Relaxed structures from a DFT study of interstitial H in amorphous In-Ga-Zn oxide (In:Ga:Zn = 1:4:1)

They can include metastable forms and reference structures, such as a clean host or a free molecule. Learned potentials proposed many of the starting structures, and made any amorphous part.

A periodic cell (Ga48HIn12O102Zn12, charge +1), relaxed in HSE06:
175
Lattice="12.9534 0 0 0 12.9534 0 0 0 12.9534" pbc="T T T"
Ga 8.206 7.456 -0.001
O 3.678 12.04 0.037
O 12.175 5.339 0.108
O 4.672 5.39 0.063
O 1.768 9.011 0.357
Ga 0.288 10.086 0.377
O 8.883 9.175 0.462
O 9.765 6.494 0.801
O 2.646 3.421 0.923
Ga 2.771 5.327 1.109
Zn 10.575 8.285 1.317
Zn 7.503 10.236 1.281
Zn 5.307 6.593 1.528
O 7.146 6.898 1.526
O 1.301 0.21 1.572
In 7.218 1.792 1.604
Ga 9.734 12.507 1.623
O 5.963 3.44 1.689
O 10.294 3.696 1.731
O 9.227 1.332 1.81
In 2.919 11.898 1.924
In 12.417 4.609 1.981
Zn 2.772 8.622 2.031
O 3.518 6.769 2.066
O 0.625 10.74 2.123
O 11.405 0.094 2.188
O 12.748 2.602 2.188
H 5.702 8.98 2.203
O 1.374 5.288 2.425
O 8.319 11.61 2.355
Ga 10.966 1.999 2.485
In 1.868 2.073 2.459
O 3.816 10.185 2.476
In 9.383 5.366 2.717
O 3.617 0.747 2.819
O 6.411 9.204 2.819
O 11.207 8.848 3.005
Ga 12.945 12.387 2.958
O 1.478 8.069 3.346
O 6.598 0.824 3.37
Zn 6.109 4.393 3.399
O 11.353 5.605 3.468
O 8.944 7.258 3.558
Ga 7.149 7.561 3.585
Ga 1.845 6.37 3.83
In 0.066 9.43 3.777
Ga 4.924 1.417 3.884
O 8.018 4.164 3.893
O 5.813 6.313 3.884
Ga 7.678 12.336 3.923
O 1.051 0.509 4.073
Zn 4.85 10.014 4.1
O 4.754 3.214 4.177
O 11.16 2.037 4.332
O 1.747 3.082 4.301
Ga 10.035 8.507 4.367
O 12.279 11.346 4.407
O 3.251 5.63 4.805
O 6.541 11.196 4.825
Zn 0.124 2.097 4.856
Ga 3.223 3.802 5.032
O 9.204 10.005 4.979
O 9.123 12.768 4.955
Ga 11.858 6.088 5.14
O 4.012 8.46 5.144
Zn 2.566 12.859 5.147
Ga 4.641 6.746 5.327
O 3.577 11.126 5.309
O 0.73 6.238 5.382
O 7.185 8.147 5.466
O 4.386 0.818 5.589
Ga 10.155 1.255 5.614
O 11.194 7.76 5.611
Ga 8.037 3.814 5.729
O 1.028 9.684 5.728
Ga 7.506 9.907 5.98
Ga 2.84 9.56 6.085
Ga 0.08 11.271 6.098
Ga 9.973 11.391 6.09
O 11.366 4.9 6.416
In 5.232 11.929 6.426
O 9.186 2.514 6.495
O 8.493 5.436 6.473
O 6.626 2.93 6.562
O 1.329 12.493 6.638
O 10.846 0.033 6.829
O 12.695 2.084 6.786
O 3.522 3.267 6.762
Ga 5.041 2.068 6.931
O 5.414 6.087 6.871
O 11.51 10.553 6.859
O 5.904 10.034 7.029
Ga 1.297 6.177 7.168
In 7.243 6.922 7.225
O 8.621 10.808 7.272
O 6.369 0.444 7.463
Ga 12.273 3.711 7.521
In 11.657 8.678 7.533
O 1.01 4.432 7.707
O 2.995 6.456 7.686
Ga 0.66 0.78 7.789
In 9.998 5.593 7.915
O 2.9 9.407 7.918
In 7.898 1.763 8.06
O 0.177 7.324 8.094
Ga 2.381 3.302 8.267
O 4.253 11.967 8.266
Ga 4.497 5.445 8.442
O 10.134 7.637 8.384
O 4.431 1.686 8.671
O 7.296 8.437 8.692
Ga 10.954 0.122 8.768
Ga 6.132 9.847 8.815
O 12.755 12.48 8.826
O 9.089 0.129 8.949
O 11.242 4.296 8.931
O 1.479 1.882 8.963
O 5.947 4.225 8.979
O 8.252 6.118 9.11
Zn 3.3 7.835 9.052
Ga 3.308 10.707 9.111
Ga 8.534 11.32 9.052
Ga 5.527 0.083 9.2
O 8.604 3.318 9.317
O 3.458 4.168 9.425
O 11.409 1.777 9.531
O 6.771 11.44 9.539
O 12.433 9.523 9.641
Ga 8.829 7.965 9.717
O 4.744 6.71 9.8
Ga 4.925 2.964 9.882
Ga 7.476 4.677 9.893
Ga 0.192 7.849 9.899
O 6.636 1.537 10.012
O 4.721 9.65 10.041
Ga 10.281 3.144 10.084
O 9.09 9.867 10.122
Ga -0.001 11.224 10.226
O 2.061 11.421 10.22
O 1.927 8.054 10.421
O 11.005 11.873 10.464
Zn 0.235 2.073 10.572
O 4.692 12.697 10.847
O 12.361 6.5 10.867
O 1.189 3.683 11.287
O 9.474 7.359 11.391
Ga 2.915 12.6 11.364
Ga 7.587 1.451 11.548
O 9.427 1.629 11.512
O 10.084 4.366 11.484
O 6.686 5.069 11.51
Ga 5.374 6.459 11.508
Ga 10.697 0.297 11.679
O 2.02 1.183 11.743
O 4.553 2.907 11.713
O 6.757 7.826 11.727
Ga 5.494 9.203 11.72
Ga 0.523 5.307 11.777
In 10.157 10.138 11.842
Ga 10.722 6.045 12.022
O 12.091 1.371 12.108
Ga 2.694 2.895 12.101
Ga 2.471 7.84 12.131
O 0.278 11.46 12.099
O 4.284 7.969 12.347
O 2.002 6.1 12.541
Ga 5.459 12.194 12.451
O 7.533 2.916 12.705
Ga 5.838 3.906 12.819
O 6.141 10.522 12.799
O 9.928 11.995 12.848
Zn 0.464 0.333 12.874
O 6.788 0.402 12.913
Zn 9.54 3.238 12.947
O 11.671 9.224 12.928

A periodic cell (Ga48HIn12O102Zn12, charge +1), relaxed in r2SCAN:
175
Lattice="12.9534 0 0 0 12.9534 0 0 0 12.9534" pbc="T T T"
Ga 5.651 3.764 0.041
O 12.186 5.16 0.013
O 3.65 12.037 0.029
O 4.772 5.387 0.056
O 1.745 9.003 0.375
Ga 0.3 10.127 0.373
O 8.857 9.156 0.536
O 9.973 6.564 0.761
O 2.683 3.468 0.895
Ga 2.859 5.385 1.103
O 7.385 6.312 1.25
Zn 10.626 8.327 1.356
Zn 7.342 10.015 1.468
O 1.273 0.264 1.561
In 7.229 1.772 1.666
O 10.248 3.698 1.693
Zn 5.558 6.78 1.723
Ga 9.695 12.456 1.657
O 5.767 3.244 1.814
O 9.213 1.293 1.857
In 2.884 11.925 1.931
In 12.394 4.651 1.967
O 3.679 6.784 2.043
Zn 2.892 8.607 1.988
O 0.653 10.786 2.113
O 11.393 0.082 2.159
O 12.732 2.63 2.162
O 8.268 11.536 2.35
In 1.864 2.125 2.442
O 1.392 5.358 2.371
O 3.805 10.224 2.443
Ga 10.951 2.007 2.456
In 9.227 5.426 2.549
O 6.355 8.842 2.735
O 3.603 0.799 2.792
O 11.255 8.864 3.045
Ga 12.941 12.426 2.956
O 1.585 8.099 3.334
O 6.591 0.79 3.426
Zn 6.08 4.365 3.425
O 11.273 5.639 3.407
O 8.921 7.304 3.528
O 7.987 4.113 3.839
Ga 1.834 6.382 3.831
In 0.143 9.449 3.753
Ga 4.915 1.436 3.87
O 5.886 6.283 3.949
Ga 7.17 7.64 3.877
Zn 4.973 9.838 3.903
Ga 7.671 12.283 3.925
O 1.058 0.543 4.079
O 11.174 2.028 4.304
O 1.697 3.156 4.284
O 4.747 3.22 4.271
Ga 10.053 8.503 4.378
O 12.307 11.363 4.403
O 3.237 5.633 4.806
O 6.551 11.106 4.806
Zn 0.118 2.122 4.851
O 9.132 12.748 4.936
O 9.22 9.996 5.017
Ga 3.185 3.805 5.061
Ga 11.83 6.058 5.078
O 4.08 8.445 5.134
Zn 2.57 12.836 5.111
O 3.575 11.111 5.239
Ga 4.634 6.712 5.348
O 0.705 6.254 5.362
O 4.365 0.812 5.577
Ga 10.152 1.256 5.577
O 11.139 7.694 5.648
Ga 8.028 3.813 5.686
O 7.251 8.154 5.655
O 1.042 9.654 5.736
Ga 2.884 9.557 6.037
Ga 7.535 9.942 6.063
Ga 0.12 11.268 6.088
Ga 9.995 11.406 6.095
O 9.186 2.521 6.448
O 11.374 4.842 6.353
O 8.469 5.439 6.44
In 5.201 11.896 6.375
O 6.623 2.936 6.575
O 1.372 12.476 6.646
O 10.824 0.065 6.839
O 12.707 2.076 6.779
O 3.506 3.276 6.786
Ga 5.026 2.063 6.906
O 5.393 6.046 6.899
O 11.537 10.587 6.854
O 5.925 10.053 7.082
Ga 1.291 6.18 7.156
In 7.209 6.884 7.33
O 8.656 10.844 7.317
O 6.36 0.413 7.446
Ga 12.279 3.702 7.517
In 11.688 8.703 7.506
O 1.017 4.43 7.701
O 2.984 6.459 7.713
Ga 0.683 0.773 7.775
In 10.051 5.669 7.807
O 2.922 9.393 7.884
In 7.903 1.728 7.999
O 0.156 7.302 8.093
O 4.237 11.961 8.248
Ga 2.376 3.294 8.296
O 10.145 7.695 8.379
Ga 4.463 5.429 8.473
O 4.418 1.676 8.652
Ga 10.948 0.159 8.774
O 7.265 8.435 8.784
O 12.744 12.51 8.826
O 11.27 4.38 8.915
Ga 6.127 9.874 8.871
O 9.079 0.176 8.988
O 1.478 1.866 8.976
O 5.937 4.235 9.005
O 8.312 6.124 9.071
Zn 3.35 7.859 9.057
Ga 3.28 10.705 9.088
Ga 8.537 11.363 9.095
Ga 5.505 0.075 9.185
O 8.645 3.277 9.238
O 11.404 1.834 9.514
O 3.464 4.142 9.466
O 12.435 9.551 9.613
O 6.768 11.477 9.585
Ga 7.543 4.639 9.735
Ga 8.854 8.012 9.713
O 4.758 6.69 9.838
Ga 4.954 2.918 9.89
Ga 0.198 7.881 9.882
O 6.599 1.598 10.022
Ga 10.305 3.224 10.045
O 4.695 9.656 10.064
O 9.084 9.899 10.146
Ga 12.931 11.253 10.227
O 2.038 11.426 10.202
O 1.938 8.09 10.39
O 10.983 11.921 10.468
Zn 0.218 2.065 10.562
O 4.675 12.725 10.847
O 12.396 6.549 10.902
O 1.204 3.684 11.211
O 9.964 4.439 11.436
O 6.813 5.104 11.402
O 9.476 7.375 11.37
Ga 2.889 12.601 11.363
Ga 7.52 1.528 11.584
O 9.367 1.685 11.573
Ga 5.336 6.516 11.578
Ga 10.64 0.33 11.697
O 1.976 1.186 11.739
O 4.529 2.869 11.726
Ga 0.576 5.304 11.753
O 6.73 7.833 11.828
Ga 5.48 9.242 11.771
In 10.094 10.154 11.905
Ga 10.781 6.064 11.998
O 12.038 1.42 12.106
Ga 2.661 2.894 12.079
H 7.481 5.182 12.099
Ga 2.442 7.875 12.111
O 0.278 11.505 12.097
O 4.249 8 12.348
O 2.054 6.106 12.515
Ga 5.445 12.206 12.464
O 7.431 3.017 12.763
O 6.162 10.552 12.82
Zn 0.405 0.376 12.884
O 6.74 0.463 12.929
Zn 9.575 3.238 12.914
Ga 8.289 7.442 12.944
O 11.669 9.278 12.945
O 9.879 12.023 12.856

A periodic cell (Ga48HIn12O102Zn12, charge +1), relaxed in HSE06:
175
Lattice="12.9534 0 0 0 12.9534 0 0 0 12.9534" pbc="T T T"
Ga 5.649 3.76 0.04
O 12.193 5.187 0.036
O 3.661 12.055 0.024
O 4.792 5.388 0.055
O 1.729 8.992 0.364
Ga 0.292 10.121 0.359
O 8.852 9.153 0.533
O 9.971 6.566 0.767
O 2.679 3.47 0.9
Ga 2.836 5.386 1.115
O 7.391 6.321 1.267
Zn 10.628 8.332 1.359
Zn 7.348 10.022 1.474
O 1.28 0.265 1.559
In 7.22 1.752 1.647
O 10.245 3.702 1.704
Zn 5.55 6.765 1.712
Ga 9.7 12.473 1.658
O 5.789 3.238 1.808
O 9.206 1.304 1.854
In 2.904 11.954 1.918
In 12.389 4.651 1.974
O 3.67 6.784 2.027
Zn 2.869 8.614 1.985
O 0.628 10.788 2.092
O 11.386 0.099 2.18
O 12.731 2.641 2.189
In 1.86 2.121 2.442
O 1.382 5.355 2.383
O 8.281 11.55 2.354
Ga 10.946 2.017 2.473
O 3.761 10.242 2.466
In 9.237 5.434 2.561
O 3.61 0.813 2.781
O 6.363 8.864 2.756
Ga 12.944 12.427 2.947
O 11.267 8.839 3.06
O 1.564 8.089 3.326
O 6.59 0.784 3.41
Zn 6.1 4.357 3.429
O 11.276 5.635 3.41
O 8.919 7.305 3.538
In 0.15 9.46 3.732
Ga 1.824 6.383 3.837
Ga 4.92 1.436 3.866
O 8.001 4.136 3.859
O 5.884 6.29 3.945
Ga 7.168 7.644 3.878
Zn 4.963 9.842 3.9
Ga 7.679 12.289 3.929
O 1.071 0.529 4.069
O 11.166 2.024 4.317
O 1.715 3.138 4.277
O 4.757 3.217 4.267
Ga 10.055 8.501 4.385
O 12.325 11.357 4.389
Zn 0.122 2.107 4.841
O 3.233 5.633 4.803
O 6.566 11.121 4.819
Ga 3.194 3.803 5.048
O 9.23 9.997 5.023
O 9.133 12.744 4.951
Ga 11.824 6.067 5.078
O 4.079 8.445 5.137
Zn 2.578 12.836 5.135
Ga 4.631 6.713 5.341
O 3.597 11.118 5.262
O 0.698 6.255 5.365
O 4.384 0.811 5.572
Ga 10.153 1.247 5.59
Ga 8.032 3.812 5.698
O 11.121 7.687 5.665
O 7.264 8.156 5.658
O 1.068 9.668 5.706
Ga 2.897 9.564 6.041
Ga 7.546 9.944 6.061
Ga 0.129 11.258 6.071
Ga 10 11.401 6.106
O 11.365 4.855 6.348
In 5.22 11.898 6.382
O 9.174 2.506 6.451
O 8.458 5.434 6.458
O 6.624 2.933 6.582
O 1.35 12.485 6.644
O 10.826 0.056 6.848
O 12.7 2.083 6.774
O 3.495 3.261 6.771
O 11.552 10.57 6.834
Ga 5.027 2.064 6.903
O 5.383 6.077 6.906
O 5.946 10.061 7.085
Ga 1.278 6.183 7.159
In 7.204 6.891 7.325
O 8.677 10.824 7.328
O 6.369 0.414 7.449
Ga 12.268 3.709 7.5
In 11.673 8.703 7.514
O 1.002 4.435 7.695
O 2.969 6.45 7.716
Ga 0.664 0.777 7.774
In 10.045 5.681 7.798
O 2.937 9.4 7.886
In 7.9 1.726 8.002
O 0.151 7.315 8.091
O 4.258 11.956 8.247
Ga 2.366 3.3 8.276
O 10.156 7.686 8.399
Ga 4.455 5.436 8.475
O 4.426 1.673 8.644
Ga 10.943 0.166 8.784
O 7.271 8.428 8.788
O 12.74 12.521 8.84
O 11.241 4.373 8.887
Ga 6.142 9.874 8.87
O 9.076 0.172 8.976
O 1.468 1.877 8.96
O 5.921 4.237 8.999
O 8.307 6.12 9.055
Zn 3.328 7.853 9.055
Ga 3.3 10.707 9.091
Ga 8.55 11.358 9.099
Ga 5.516 0.077 9.181
O 8.626 3.265 9.258
O 3.457 4.135 9.444
O 11.392 1.839 9.526
O 12.442 9.55 9.607
O 6.783 11.473 9.58
Ga 7.529 4.641 9.711
Ga 8.856 8.005 9.72
O 4.743 6.686 9.844
Ga 4.942 2.919 9.881
Ga 0.188 7.876 9.883
O 6.592 1.598 10.022
Ga 10.297 3.233 10.036
O 4.714 9.662 10.063
O 9.092 9.893 10.161
Ga 12.928 11.25 10.219
O 2.055 11.429 10.197
O 1.924 8.071 10.395
O 10.971 11.927 10.462
Zn 0.218 2.07 10.561
O 4.687 12.716 10.841
O 12.393 6.542 10.906
O 1.2 3.688 11.228
O 9.999 4.421 11.448
O 6.819 5.104 11.382
O 9.455 7.345 11.374
Ga 2.905 12.605 11.35
Ga 7.519 1.534 11.575
O 9.361 1.669 11.587
Ga 5.338 6.512 11.576
Ga 10.644 0.331 11.694
O 1.993 1.185 11.733
O 4.519 2.886 11.718
Ga 0.571 5.306 11.764
O 6.719 7.827 11.844
Ga 5.478 9.236 11.769
In 10.075 10.164 11.923
Ga 10.778 6.059 12.009
O 12.051 1.4 12.102
Ga 2.658 2.897 12.085
H 7.489 5.163 12.072
Ga 2.44 7.866 12.11
O 0.282 11.49 12.079
O 4.242 8 12.335
O 2.05 6.101 12.522
Ga 5.454 12.201 12.453
O 7.422 3.015 12.752
O 6.151 10.548 12.819
Zn 0.429 0.357 12.865
O 6.74 0.463 12.917
Zn 9.57 3.228 12.921
O 11.653 9.29 12.941
O 9.902 12.025 12.866
Ga 8.287 7.434 12.952

A periodic cell (Ga48HIn12O102Zn12, charge +1), relaxed in r2SCAN:
175
Lattice="12.9534 0 0 0 12.9534 0 0 0 12.9534" pbc="T T T"
Zn 9.518 3.284 0.049
O 3.658 12.051 0.033
O 12.182 5.321 0.107
O 4.686 5.462 0.083
O 1.752 9.025 0.355
O 8.828 9.224 0.416
Ga 0.266 10.091 0.383
O 2.682 3.445 0.919
H 8.931 6.431 1.039
O 9.927 6.414 0.978
Ga 2.91 5.372 1.097
O 7.29 6.745 1.054
Zn 10.473 8.361 1.308
Zn 7.331 10.046 1.454
O 1.27 0.221 1.58
In 7.196 1.813 1.626
Zn 5.46 6.883 1.579
Ga 9.672 12.492 1.619
O 5.948 3.467 1.706
O 9.205 1.333 1.813
O 10.314 3.685 1.781
In 2.89 11.913 1.934
In 12.485 4.613 1.986
Zn 2.81 8.625 2.014
O 3.629 6.828 2.083
O 0.58 10.742 2.127
O 11.368 0.076 2.185
O 12.759 2.589 2.179
O 8.268 11.555 2.325
In 1.884 2.096 2.446
O 1.457 5.304 2.398
O 3.781 10.208 2.448
Ga 10.975 1.972 2.479
O 3.617 0.78 2.792
O 6.4 8.948 2.792
In 9.474 5.178 3.043
O 11.173 8.814 2.998
Ga 12.914 12.386 2.967
O 1.482 8.064 3.312
O 6.592 0.804 3.387
Zn 6.082 4.401 3.398
O 11.453 5.54 3.556
O 8.933 7.159 3.587
Ga 1.889 6.381 3.821
Ga 7.175 7.631 3.806
In 0.046 9.411 3.762
Ga 4.919 1.407 3.89
O 5.897 6.289 3.89
Zn 4.965 9.846 3.907
Ga 7.674 12.297 3.905
O 7.986 4.022 3.96
O 1.032 0.497 4.089
O 4.764 3.203 4.205
O 11.153 2.054 4.336
O 1.722 3.093 4.307
Ga 10.036 8.45 4.379
O 12.228 11.342 4.42
O 3.287 5.6 4.773
O 6.559 11.139 4.808
Zn 0.12 2.094 4.865
O 9.142 12.742 4.913
Ga 3.216 3.779 5.044
O 9.208 9.956 4.986
O 4.046 8.421 5.096
Zn 2.555 12.807 5.115
Ga 11.936 6.075 5.217
O 3.58 11.099 5.22
Ga 4.659 6.707 5.316
O 0.798 6.245 5.405
O 4.357 0.802 5.585
Ga 10.142 1.242 5.604
O 11.218 7.739 5.623
O 7.244 8.124 5.607
O 1.023 9.664 5.691
Ga 8.002 3.761 5.806
Ga 2.859 9.545 5.997
Ga 7.511 9.912 6.03
Ga 0.088 11.255 6.09
Ga 9.997 11.373 6.052
In 5.204 11.891 6.367
O 9.188 2.481 6.536
O 11.397 4.873 6.462
O 8.516 5.398 6.48
O 6.602 2.902 6.629
O 1.358 12.454 6.647
O 10.837 0.025 6.821
O 12.706 2.065 6.798
O 3.519 3.251 6.778
O 5.427 6.004 6.845
Ga 5.017 2.023 6.945
O 11.516 10.553 6.874
O 5.874 10.02 7.03
Ga 1.327 6.16 7.198
In 7.231 6.85 7.296
O 8.632 10.838 7.263
O 6.349 0.407 7.461
In 11.679 8.675 7.542
Ga 12.298 3.678 7.578
O 1.033 4.416 7.744
O 3.03 6.465 7.661
Ga 0.678 0.752 7.785
O 2.849 9.405 7.847
In 10.012 5.549 7.955
In 7.885 1.733 8.099
O 0.184 7.297 8.109
O 4.199 11.997 8.216
Ga 2.398 3.268 8.298
Ga 4.489 5.424 8.435
O 10.18 7.608 8.421
O 7.333 8.471 8.637
O 4.413 1.681 8.698
Ga 10.948 0.108 8.752
Ga 6.099 9.818 8.814
O 12.744 12.457 8.804
O 9.082 0.117 8.989
O 1.476 1.853 8.983
O 5.961 4.231 8.989
O 11.281 4.279 9.001
Zn 3.306 7.872 9.017
Ga 3.234 10.731 9.022
Ga 8.508 11.312 9.048
O 8.259 6.131 9.136
Ga 5.498 0.054 9.186
O 8.621 3.348 9.305
O 3.464 4.162 9.45
O 11.403 1.751 9.547
O 6.742 11.411 9.545
Ga 8.841 7.99 9.684
O 12.422 9.524 9.651
O 4.728 6.726 9.758
Ga 4.951 2.96 9.902
Ga 7.481 4.681 9.924
Ga 0.19 7.851 9.906
O 6.637 1.539 10.014
O 4.62 9.67 9.971
Ga 10.273 3.12 10.129
O 9.102 9.863 10.113
Ga 0.005 11.232 10.228
O 2.034 11.435 10.199
O 1.933 8.059 10.402
O 11.016 11.884 10.48
Zn 0.246 2.08 10.579
O 4.692 12.691 10.845
O 12.357 6.508 10.888
O 1.207 3.69 11.278
O 9.449 7.339 11.418
O 6.666 8.001 11.402
Ga 2.909 12.604 11.354
O 9.429 1.684 11.51
O 10.042 4.388 11.509
O 6.676 5.151 11.503
Ga 5.329 6.509 11.482
Ga 7.578 1.488 11.565
Ga 10.704 0.345 11.67
O 2.022 1.198 11.742
O 4.59 2.935 11.735
Ga 5.373 9.324 11.67
Ga 0.554 5.311 11.792
In 10.173 10.222 11.827
Ga 10.748 6.035 12.012
O 12.097 1.417 12.123
Ga 2.724 2.909 12.102
Ga 2.454 7.861 12.125
O 0.264 11.474 12.108
O 4.275 8.007 12.333
Ga 5.454 12.218 12.478
O 2.026 6.116 12.551
Ga 8.009 7.71 12.617
O 7.534 2.97 12.71
Ga 5.862 3.999 12.847
O 6.122 10.536 12.798
O 9.903 12.059 12.829
Zn 0.46 0.351 12.875
O 6.776 0.443 12.922
O 11.636 9.234 12.935

A periodic cell (Ga48HIn12O102Zn12, charge +1), relaxed in HSE06:
175
Lattice="12.9534 0 0 0 12.9534 0 0 0 12.9534" pbc="T T T"
O 3.671 12.066 0.024
Zn 9.514 3.276 0.055
O 12.184 5.327 0.12
O 4.692 5.461 0.088
O 1.734 9.011 0.348
O 8.825 9.223 0.411
Ga 0.261 10.089 0.368
O 2.68 3.446 0.924
H 8.931 6.442 1.047
O 9.923 6.423 0.981
Ga 2.903 5.375 1.101
O 7.296 6.75 1.057
Zn 10.48 8.368 1.312
Zn 7.34 10.052 1.459
O 1.281 0.222 1.578
In 7.191 1.795 1.605
Zn 5.459 6.87 1.573
Ga 9.679 12.509 1.622
O 5.977 3.464 1.7
O 9.201 1.343 1.807
O 10.306 3.69 1.796
In 2.92 11.948 1.919
In 12.483 4.617 1.992
Zn 2.792 8.632 2.011
O 3.624 6.832 2.072
O 0.55 10.745 2.105
O 11.365 0.094 2.202
O 12.757 2.603 2.199
O 8.279 11.569 2.328
In 1.879 2.097 2.444
O 1.449 5.308 2.401
Ga 10.972 1.983 2.496
O 3.741 10.23 2.468
O 3.625 0.798 2.78
O 6.411 8.96 2.809
O 11.185 8.792 3.013
Ga 12.919 12.388 2.956
In 9.481 5.183 3.055
O 1.472 8.06 3.312
O 6.592 0.802 3.37
Zn 6.106 4.39 3.403
O 11.453 5.534 3.561
O 8.931 7.157 3.594
In 0.055 9.424 3.737
Ga 1.88 6.382 3.823
Ga 7.177 7.635 3.814
Ga 4.926 1.409 3.885
O 5.899 6.292 3.89
Zn 4.957 9.847 3.901
Ga 7.681 12.304 3.906
O 8.002 4.046 3.987
O 1.045 0.487 4.08
O 4.774 3.202 4.205
O 11.147 2.046 4.348
O 1.736 3.082 4.297
Ga 10.038 8.445 4.387
O 12.248 11.338 4.404
O 3.281 5.601 4.772
O 6.573 11.152 4.817
Zn 0.125 2.082 4.861
O 9.143 12.737 4.925
Ga 3.222 3.778 5.032
O 9.218 9.954 4.991
O 4.05 8.422 5.1
Zn 2.562 12.808 5.136
Ga 11.932 6.079 5.218
O 3.597 11.105 5.24
Ga 4.657 6.707 5.308
O 0.791 6.245 5.407
O 4.376 0.799 5.577
Ga 10.14 1.233 5.614
O 11.194 7.723 5.644
O 7.262 8.124 5.614
O 1.045 9.674 5.662
Ga 8.004 3.759 5.824
Ga 2.87 9.551 5.998
Ga 7.521 9.915 6.026
Ga 0.097 11.245 6.072
Ga 10 11.367 6.062
In 5.22 11.891 6.371
O 9.172 2.462 6.541
O 11.387 4.881 6.46
O 8.503 5.393 6.508
O 6.6 2.904 6.642
O 1.335 12.463 6.644
O 10.835 0.017 6.831
O 12.7 2.07 6.796
O 3.504 3.23 6.76
Ga 5.017 2.021 6.941
O 5.415 6.038 6.856
O 11.53 10.537 6.851
O 5.896 10.028 7.031
Ga 1.312 6.16 7.2
In 7.227 6.854 7.298
O 8.649 10.817 7.272
O 6.356 0.407 7.459
In 11.669 8.675 7.546
Ga 12.281 3.681 7.568
O 1.013 4.418 7.74
O 3.01 6.456 7.67
Ga 0.659 0.754 7.786
O 2.862 9.411 7.845
In 10.013 5.57 7.948
In 7.879 1.729 8.106
O 0.174 7.303 8.108
O 4.218 11.991 8.212
Ga 2.384 3.272 8.274
Ga 4.478 5.436 8.442
O 10.186 7.61 8.436
O 7.33 8.458 8.65
O 4.424 1.679 8.691
Ga 10.942 0.117 8.761
Ga 6.111 9.819 8.811
O 12.736 12.467 8.818
O 9.081 0.112 8.982
O 1.469 1.86 8.967
O 5.945 4.241 8.992
O 11.246 4.274 8.978
Zn 3.284 7.867 9.018
Ga 3.251 10.732 9.022
Ga 8.515 11.307 9.05
O 8.262 6.126 9.131
Ga 5.507 0.056 9.18
O 8.598 3.33 9.332
O 3.455 4.154 9.423
O 11.395 1.76 9.55
O 6.753 11.407 9.539
O 12.431 9.522 9.639
Ga 8.842 7.986 9.689
O 4.705 6.721 9.773
Ga 4.935 2.966 9.891
Ga 7.47 4.685 9.913
Ga 0.179 7.846 9.906
O 6.637 1.529 10.01
O 4.635 9.674 9.968
Ga 10.261 3.123 10.126
O 9.104 9.861 10.125
Ga 0.003 11.227 10.22
O 2.048 11.44 10.188
O 1.917 8.048 10.408
O 11.009 11.884 10.483
Zn 0.25 2.084 10.578
O 4.7 12.68 10.835
O 12.358 6.504 10.899
O 1.207 3.693 11.292
Ga 2.922 12.606 11.34
O 9.439 7.32 11.419
O 6.658 7.99 11.418
O 9.429 1.673 11.513
O 10.069 4.373 11.521
O 6.666 5.144 11.495
Ga 5.326 6.505 11.485
Ga 7.582 1.49 11.553
Ga 10.709 0.345 11.67
O 2.039 1.196 11.738
O 4.58 2.95 11.724
Ga 5.372 9.314 11.666
Ga 0.551 5.31 11.805
In 10.156 10.236 11.839
Ga 10.747 6.028 12.018
O 12.111 1.397 12.115
Ga 2.722 2.909 12.11
Ga 2.45 7.854 12.123
O 0.277 11.463 12.09
O 4.266 8.008 12.323
Ga 5.464 12.212 12.461
O 2.024 6.113 12.555
Ga 8.011 7.706 12.618
O 7.531 2.962 12.701
Ga 5.863 3.995 12.842
O 6.111 10.53 12.794
O 9.922 12.062 12.84
Zn 0.482 0.334 12.86
O 6.777 0.442 12.906
O 11.621 9.251 12.928
